Relaxed crystal structures

In2Te2S (Imm2), relaxed in HSE06:
{"group": "Imm2", "cell": {"a": 4.398, "b": 12.762, "c": 6.154}, "sites": [["In", "4d", 0, 0.1521, 0], ["Te", "4d", 0, 0.349, 0.2068], ["S", "2a", 0, 0, 0.2332]]}

InGaTe2 (I4/mcm), relaxed in HSE06:
{"group": "I4/mcm", "cell": {"a": 8.523, "c": 6.78}, "sites": [["In", "4a", 0, 0, 0.25], ["Ga", "4b", 0, 0.5, 0.25], ["Te", "8h", 0.1689, 0.6689, 0]]}

InGeTe3 (R-3), relaxed in HSE06:
{"group": "R-3", "cell": {"a": 7.155, "c": 23.187}, "sites": [["In", "6c", 0, 0, 0.3332], ["Ge", "6c", 0, 0, 0.052], ["Te", "18f", 0, 0.347, 0.0816]]}

Ge4Te3S (R3m), relaxed in HSE06:
{"group": "R3m", "cell": {"a": 8.212, "c": 11.012}, "sites": [["S", "3a", 0, 0, 0.02], ["Te", "9b", 0.5002, 0.4998, -0.0105], ["Ge", "3a", 0, 0, 0.4539], ["Ge", "9b", 0.8482, 0.1518, 0.1255]]}

Sn2TeS (Pmc21), relaxed in PBE:
{"group": "Pmc2_1", "cell": {"a": 4.235, "b": 4.807, "c": 11.907}, "sites": [["Sn", "2a", 0, 0.9183, 0.12], ["Te", "2a", 0, 0.7498, 0.3683], ["S", "2b", 0.5, 0.2554, 0.1593], ["Sn", "2b", 0.5, 0.3124, 0.3774]]}

InTe (P63/mmc), relaxed in HSE06:
{"group": "P6_3/mmc", "cell": {"a": 4.344, "c": 18.898}, "sites": [["In", "4f", "1/3", "2/3", 0.1761], ["Te", "4f", "2/3", "1/3", 0.1043]]}

InS (Pnnm), relaxed in PBE:
{"group": "Pnnm", "cell": {"a": 4.89, "b": 10.683, "c": 3.997}, "sites": [["In", "4g", 0.1211, 0.1206, 0], ["S", "4g", 0.9445, 0.3446, 0]]}

In2TeSe (P63mc), relaxed in HSE06:
{"group": "P6_3mc", "cell": {"a": 4.194, "c": 18.535}, "sites": [["In", "2b", "1/3", "2/3", 0.172], ["In", "2b", "1/3", "2/3", 0.3229], ["Se", "2b", "2/3", "1/3", 0.1088], ["Te", "2b", "2/3", "1/3", 0.4002]]}

Sn2TeS (Pmn21), relaxed in PBE:
{"group": "Pmn2_1", "cell": {"a": 4.243, "b": 11.809, "c": 4.771}, "sites": [["Sn", "2a", 0, 0.8793, 0.13], ["S", "2a", 0, 0.094, -0.0201], ["Sn", "2a", 0, 0.3555, 0.3957], ["Te", "2a", 0, 0.608, 0.4673]]}

InTe (R3m), relaxed in HSE06:
{"group": "R3m", "cell": {"a": 4.342, "c": 28.898}, "sites": [["In", "3a", 0, 0, 0], ["In", "3a", 0, 0, 0.0967], ["Te", "3a", 0, 0, 0.6197], ["Te", "3a", 0, 0, 0.8103]]}

InTe (R-3m), relaxed in HSE06:
{"group": "R-3m", "cell": {"a": 4.352, "c": 28.563}, "sites": [["In", "6c", 0, 0, 0.0489], ["Te", "6c", 0, 0, 0.2372]]}

InTe (P63/mmc), relaxed in LDA:
{"group": "P6_3/mmc", "cell": {"a": 4.251, "c": 17.297}, "sites": [["In", "4f", "1/3", "2/3", 0.1709], ["Te", "4f", "2/3", "1/3", 0.0911]]}
